Relaxed structures: I4/mmm In(101) on Pmn21 AgCu2PS4(010)

15 cells of In(101) on 3 of AgCu2PS4(010), with [010] along [101]; the film is strained by −0.1% and −2.0% in the plane and +2.0% along its normal. The learned potential PET-MAD placed the film on the substrate, for up to three pairs of terminations. DFT then relaxed up to 6 Å on each side of the interface, with the rest of the substrate held and the rest of the film rigid, and the same atoms of each slab alone.

The strained slab of I4/mmm In(101) alone (In75), relaxed in r2SCAN+rVV10:
75
Lattice="6.148 7.5813 0 -12.296 7.5813 0 0 0 24" pbc="T T F"
In -2.212 1.542 6.604
In -0.163 4.069 6.604
In -3.442 4.575 6.604
In -6.721 5.08 6.604
In 1.886 6.596 6.604
In -1.392 7.102 6.604
In -4.671 7.607 6.604
In -7.95 8.113 6.604
In -11.229 8.618 6.604
In 0.657 9.629 6.604
In -2.622 10.134 6.604
In -5.901 10.64 6.604
In -9.18 11.145 6.604
In -3.852 13.167 6.604
In -7.131 13.672 6.604
In 1.327 2.907 9.33
In -1.952 3.412 9.33
In -5.231 3.918 9.33
In 3.376 5.434 9.33
In 0.097 5.939 9.33
In -3.182 6.445 9.33
In -6.461 6.95 9.33
In -9.74 7.455 9.33
In 5.425 7.961 9.33
In 2.147 8.466 9.33
In -1.132 8.972 9.33
In -4.411 9.477 9.33
In -7.69 9.983 9.33
In -2.362 12.004 9.33
In -5.641 12.51 9.33
In -0.466 2.25 11.993
In -3.745 2.756 11.993
In 1.584 4.777 11.993
In -1.695 5.283 11.993
In -4.974 5.788 11.993
In -8.253 6.294 11.993
In 3.633 7.304 11.993
In 0.354 7.81 11.993
In -2.925 8.315 11.993
In -6.204 8.821 11.993
In -9.483 9.326 11.993
In -0.876 10.842 11.993
In -4.155 11.348 11.993
In -7.433 11.853 11.993
In -5.384 14.38 11.993
In -2.256 1.585 14.669
In -0.206 4.112 14.669
In -3.485 4.617 14.669
In -6.764 5.123 14.669
In 1.843 6.639 14.669
In -1.436 7.145 14.669
In -4.715 7.65 14.669
In -7.994 8.155 14.669
In -11.273 8.661 14.669
In 0.614 9.672 14.669
In -2.665 10.177 14.669
In -5.944 10.682 14.669
In -9.223 11.188 14.669
In -3.895 13.21 14.669
In -7.174 13.715 14.669
In 1.291 2.961 17.396
In -1.988 3.466 17.396
In -5.267 3.971 17.396
In 3.34 5.488 17.396
In 0.061 5.993 17.396
In -3.218 6.499 17.396
In -6.497 7.004 17.396
In -9.775 7.509 17.396
In 5.389 8.015 17.396
In 2.111 8.52 17.396
In -1.168 9.026 17.396
In -4.447 9.531 17.396
In -7.726 10.037 17.396
In -2.398 12.058 17.396
In -5.677 12.564 17.396
